Relaxed structures from a DFT study of these cases:
- MoO2Cl2 adsorbed on a full inhibitor layer of butylphosphonic acid (bound by BuPO3H2 → PC4H10O3* + ½ H2; 5.6 per nm²) on bare TiN(100)
- the reaction [C4H9O3P]H* + MoO2Cl2 → [C4H9O3P]MoOCl2(OH)* at a full inhibitor layer of butylphosphonic acid (bound by BuPO3H2 → PC4H10O3* + ½ H2; 5.6 per nm²) on bare TiN(100)
- the reaction MoO2Cl2 → MoO2Cl* + Cl* at a full inhibitor layer of butylphosphonic acid (bound by BuPO3H2 → PC4H10O3* + ½ H2; 5.6 per nm²) on bare TiN(100)
- MoO2Cl2 adsorbed on a full inhibitor layer of butylphosphonic acid (bound by BuPO3H2 → PC4H10O3* + ½ H2; 5.6 per nm²), less one molecule per cell, on bare TiN(100)
- the reaction [C4H9O3P]H* + MoO2Cl2 → [C4H9O3P]MoO2Cl* + HCl at a full inhibitor layer of butylphosphonic acid (bound by BuPO3H2 → PC4H10O3* + ½ H2; 5.6 per nm²), less one molecule per cell, on bare TiN(100)
- the reaction MoO2Cl2 → MoO2Cl* + Cl* at a full inhibitor layer of butylphosphonic acid (bound by BuPO3H2 → PC4H10O3* + ½ H2; 5.6 per nm²), less one molecule per cell, on bare TiN(100)

They can include metastable forms and reference structures, such as a clean host or a free molecule. Learned potentials proposed many of the starting structures, and made any amorphous part.

A slab (C36ClH89MoN80O29P9Ti80, net moment 1 μB), relaxed in r2SCAN+rVV10 with the first 80 atoms held:
325
Lattice="13.3585 0 0 0 13.3585 0 0 0 30" pbc="T T F"
N 0 0 6
N 6.679 0 6
Ti 4.676 0.668 6
Ti 11.355 0.668 6
N 2.672 1.336 6
N 9.351 1.336 6
Ti 0.668 2.004 6
Ti 7.347 2.004 6
N 5.343 2.672 6
N 12.023 2.672 6
Ti 3.34 3.34 6
Ti 10.019 3.34 6
N 1.336 4.008 6
N 8.015 4.008 6
Ti 6.011 4.676 6
Ti 12.691 4.676 6
N 4.008 5.343 6
N 10.687 5.343 6
Ti 2.004 6.011 6
Ti 8.683 6.011 6
N 0 6.679 6
N 6.679 6.679 6
Ti 4.676 7.347 6
Ti 11.355 7.347 6
N 2.672 8.015 6
N 9.351 8.015 6
Ti 0.668 8.683 6
Ti 7.347 8.683 6
N 5.343 9.351 6
N 12.023 9.351 6
Ti 3.34 10.019 6
Ti 10.019 10.019 6
N 1.336 10.687 6
N 8.015 10.687 6
Ti 6.011 11.355 6
Ti 12.691 11.355 6
N 4.008 12.023 6
N 10.687 12.023 6
Ti 2.004 12.691 6
Ti 8.683 12.691 6
Ti 0 0 8.112
Ti 6.679 0 8.112
N 4.676 0.668 8.112
N 11.355 0.668 8.112
Ti 2.672 1.336 8.112
Ti 9.351 1.336 8.112
N 0.668 2.004 8.112
N 7.347 2.004 8.112
Ti 5.343 2.672 8.112
Ti 12.023 2.672 8.112
N 3.34 3.34 8.112
N 10.019 3.34 8.112
Ti 1.336 4.008 8.112
Ti 8.015 4.008 8.112
N 6.011 4.676 8.112
N 12.691 4.676 8.112
Ti 4.008 5.343 8.112
Ti 10.687 5.343 8.112
N 2.004 6.011 8.112
N 8.683 6.011 8.112
Ti 0 6.679 8.112
Ti 6.679 6.679 8.112
N 4.676 7.347 8.112
N 11.355 7.347 8.112
Ti 2.672 8.015 8.112
Ti 9.351 8.015 8.112
N 0.668 8.683 8.112
N 7.347 8.683 8.112
Ti 5.343 9.351 8.112
Ti 12.023 9.351 8.112
N 3.34 10.019 8.112
N 10.019 10.019 8.112
Ti 1.336 10.687 8.112
Ti 8.015 10.687 8.112
N 6.011 11.355 8.112
N 12.691 11.355 8.112
Ti 4.008 12.023 8.112
Ti 10.687 12.023 8.112
N 2.004 12.691 8.112
N 8.683 12.691 8.112
Ti 4.676 0.671 10.231
Ti 11.351 0.661 10.225
Ti 0.668 2.008 10.227
Ti 7.348 2.011 10.242
Ti 3.346 3.338 10.226
Ti 10.018 3.342 10.231
Ti 6.009 4.687 10.234
Ti 12.693 4.67 10.218
Ti 1.999 6.014 10.23
Ti 8.671 5.989 10.224
Ti 4.682 7.339 10.221
Ti 11.375 7.338 10.219
N 9.352 8.014 10.232
Ti 0.669 8.681 10.215
Ti 7.325 8.689 10.214
N 12.023 9.352 10.247
Ti 3.346 10.02 10.228
Ti 10.022 10.04 10.211
Ti 6.018 11.352 10.222
Ti 12.691 11.36 10.223
Ti 2.005 12.689 10.219
Ti 8.677 12.694 10.228
N 0.001 0.003 10.256
N 6.678 0.003 10.26
N 2.672 1.336 10.256
N 9.349 1.338 10.263
N 5.347 2.675 10.265
N 12.021 2.668 10.258
N 1.34 4.008 10.257
N 8.011 4.004 10.263
N 4.005 5.343 10.261
N 10.685 5.342 10.253
N 0.004 6.676 10.255
N 6.683 6.682 10.258
N 2.675 8.015 10.255
N 5.338 9.351 10.259
N 1.337 10.686 10.253
N 8.016 10.687 10.259
N 4.011 12.024 10.255
N 10.685 12.027 10.255
Ti 9.357 8.011 12.204
N 11.359 0.646 12.284
N 4.667 0.685 12.306
N 0.661 2.019 12.303
N 7.35 1.998 12.33
N 3.345 3.324 12.287
N 10.006 3.354 12.308
N 5.999 4.697 12.302
N 12.704 4.657 12.27
N 1.994 6.028 12.307
N 8.701 6.019 12.32
N 4.681 7.331 12.278
N 11.339 7.365 12.3
N 0.671 8.666 12.275
N 7.361 8.698 12.302
Ti 12.025 9.357 12.339
N 3.332 10.034 12.303
N 10.025 9.992 12.274
N 6.02 11.33 12.281
N 12.682 11.371 12.295
N 2.01 12.673 12.28
N 8.674 12.702 12.3
Ti 6.688 0.001 12.381
Ti 2.675 1.336 12.379
Ti 9.348 1.346 12.375
Ti 5.341 2.673 12.369
Ti 12.031 2.666 12.383
Ti 1.337 4.012 12.367
Ti 8.003 4.02 12.373
Ti 4.023 5.345 12.394
Ti 10.683 5.335 12.371
Ti 6.69 6.712 12.431
Ti 13.354 6.684 12.39
Ti 2.661 8.015 12.356
Ti 5.348 9.35 12.396
Ti 1.343 10.688 12.371
Ti 8.007 10.665 12.408
Ti 4.003 12.024 12.355
Ti 10.685 12.016 12.387
Ti 13.356 13.357 12.361
O 11.853 2.504 14.35
O 1.149 10.561 14.341
O 10.502 11.844 14.346
O 6.49 13.207 14.35
O 0.207 0.09 14.439
O 2.495 1.203 14.352
O 9.556 1.408 14.442
O 1.534 4.094 14.435
O 3.833 5.203 14.367
O 10.948 5.334 14.354
O 13.14 6.604 14.362
O 6.872 6.853 14.359
O 2.833 8.107 14.412
O 5.144 9.198 14.367
O 12.218 9.47 14.408
O 8.223 10.696 14.396
O 4.197 12.099 14.42
O 5.492 2.792 14.507
O 7.725 4.032 14.461
H 11.546 8.329 15.132
P 1.313 0.816 15.228
P 10.692 2.084 15.237
P 2.636 4.824 15.229
P 11.899 6.216 15.169
P 3.929 8.837 15.212
P 13.325 10.176 15.212
P 9.304 11.422 15.197
P 5.311 12.801 15.219
H 8.909 0.164 15.275
H 4.855 1.532 15.315
H 0.883 2.91 15.299
P 6.609 3.419 15.34
H 2.201 6.915 15.267
H 3.536 10.937 15.252
H 12.932 12.271 15.293
H 10.126 4.163 15.449
O 11.156 7.527 15.606
Mo 7.508 6.049 15.844
O 4.747 0.734 15.906
O 0.757 2.118 15.9
O 2.062 6.13 15.875
O 3.365 10.15 15.851
O 12.776 11.477 15.889
O 8.749 12.733 15.864
O 10.153 3.342 15.994
H 11.333 0.041 16.238
H 7.293 1.301 16.215
O 6.149 4.656 16.206
O 9.129 5.725 16.152
H 0.601 8.154 16.244
H 5.997 10.788 16.233
H 3.272 2.831 16.316
H 4.602 6.862 16.305
H 9.88 9.394 16.267
H 1.983 12.173 16.276
H 12.615 4.339 16.37
C 11.23 1.064 16.604
C 7.221 2.313 16.613
C 3.149 3.864 16.648
C 4.424 7.891 16.633
C 0.463 9.176 16.607
C 9.808 10.434 16.596
C 5.844 11.806 16.605
C 1.85 13.198 16.628
C 12.427 5.378 16.663
H 12.231 1.434 16.829
H 8.235 2.664 16.813
H 10.818 10.777 16.831
H 6.834 12.199 16.841
H 2.845 0.228 16.855
H 4.146 4.244 16.886
H 0.048 5.814 16.881
H 5.4 8.313 16.876
H 1.453 9.557 16.868
H 11.934 8.79 17.6
H 7.942 10.103 17.633
H 3.963 11.467 17.629
H 9.365 0.743 17.656
H 5.355 2.095 17.705
H 1.249 3.602 17.666
H 10.55 5.036 17.689
H 2.548 7.54 17.654
H 13.341 12.862 17.67
Cl 7.371 7.372 17.762
C 12.913 9.212 17.837
C 8.925 10.528 17.841
C 10.371 1.106 17.87
C 6.395 2.359 17.907
C 2.262 3.938 17.892
C 11.538 5.437 17.905
C 3.54 7.931 17.881
C 4.962 11.84 17.855
C 0.983 13.234 17.886
H 12.749 10.252 18.14
H 8.774 11.579 18.112
H 0.875 0.911 18.229
H 10.276 2.14 18.217
H 2.186 4.978 18.226
H 11.386 6.481 18.199
H 3.41 8.971 18.198
H 4.849 12.876 18.19
H 6.392 3.381 18.296
H 7.045 0.41 18.555
H 2.979 2.057 18.641
H 5.746 9.987 18.613
H 1.764 11.372 18.611
H 11.15 12.596 18.591
H 12.361 3.629 18.711
H 4.367 6.108 18.669
H 0.373 7.412 18.674
H 9.777 8.76 18.7
C 10.985 0.253 18.975
C 6.95 1.42 18.97
C 2.838 3.08 19.014
C 4.14 7.12 19.027
C 0.175 8.441 18.996
C 9.562 9.788 19.011
C 5.565 11.005 18.979
C 1.6 12.388 18.994
C 12.152 4.651 19.056
H 11.976 0.648 19.22
H 7.963 1.736 19.231
H 1.153 8.875 19.228
H 10.528 10.252 19.239
H 6.55 11.408 19.236
H 2.594 12.78 19.235
H 3.839 3.446 19.27
H 13.124 5.08 19.329
H 5.103 7.55 19.314
H 5.071 1.058 19.994
H 0.968 2.659 20.031
H 10.286 4.134 20.026
H 2.267 6.586 19.996
H 3.718 10.515 20.009
H 9.157 13.113 20.032
H 11.697 7.977 20.057
H 7.754 9.251 20.077
H 13.131 11.891 20.053
C 10.138 0.189 20.237
C 6.089 1.385 20.224
C 3.227 7.047 20.243
C 4.696 10.95 20.227
C 1.962 3.054 20.258
C 11.244 4.6 20.276
C 12.673 8.427 20.251
C 8.699 9.764 20.264
C 0.754 12.325 20.257
H 11.03 5.604 20.65
H 3.018 8.043 20.641
H 12.501 9.44 20.622
H 8.47 10.776 20.61
H 4.528 11.949 20.638
H 9.978 1.186 20.655
H 6.019 2.377 20.679
H 1.829 4.059 20.667
H 0.593 13.323 20.674
H 6.499 0.703 20.972
H 2.4 2.431 21.04
H 3.683 6.46 21.044
H 13.153 7.856 21.049
H 5.165 10.344 21.006
H 1.237 11.717 21.025
H 10.619 12.936 21.004
H 11.695 4.028 21.09
H 9.206 9.243 21.079
